Relaxed structures: Fm-3m NdS(100) on P4/nmm SmSF(001)

1 cell of NdS(100) on 1 of SmSF(001), with [01-1] along [100]; the film is strained by −4.7% and −4.7% in the plane and +0.4% along its normal. The learned potential PET-MAD placed the film on the substrate, for up to three pairs of terminations. DFT then relaxed up to 6 Å on each side of the interface, with the rest of the substrate held and the rest of the film rigid, and the same atoms of each slab alone.

The interface (6 F, 5 Nd, 11 S and 6 Sm atoms), relaxed in r2SCAN+rVV10:
28
Lattice="3.8662 0 0 0 3.8662 0 0 0 48" pbc="T T F"
S 1.939 0.001 7.17
Sm 0.008 1.929 8.099
F 0.007 0 9.604
F 1.937 1.933 9.604
Sm 1.931 0 11.127
S 0 1.933 11.932
S 1.933 0 13.951
Sm 0 1.933 14.809
F 0 0 16.368
F 1.933 1.933 16.368
Sm 1.933 0 17.927
S 0 1.933 18.786
S 1.933 0 20.805
Sm 0 1.934 21.606
F 1.934 1.935 23.221
F 0.001 0.002 23.265
Sm 1.935 0.003 24.694
S 0.002 1.936 25.816
Nd 0.002 0.005 28.123
S 1.936 1.938 28.801
S 0.003 0.006 31.45
Nd 1.936 1.939 31.63
Nd 0.002 0.006 34.466
S 1.936 1.939 34.466
S 0 0.012 37.422
Nd 1.934 1.944 37.453
Nd 0.002 0.013 40.286
S 1.935 1.947 40.697

The strained slab of Fm-3m NdS(100) alone (5 Nd and 5 S atoms), relaxed in r2SCAN+rVV10:
10
Lattice="3.8662 0 0 0 3.8662 0 0 0 25.6" pbc="T T F"
S 1.934 1.94 6.797
Nd 0.001 0.007 7.258
Nd 1.933 1.939 9.894
S 0 0.006 9.987
Nd 0 0.005 12.797
S 1.933 1.938 12.797
S 3.864 0.01 15.753
Nd 1.932 1.943 15.784
Nd 0 0.012 18.617
S 1.933 1.946 19.029
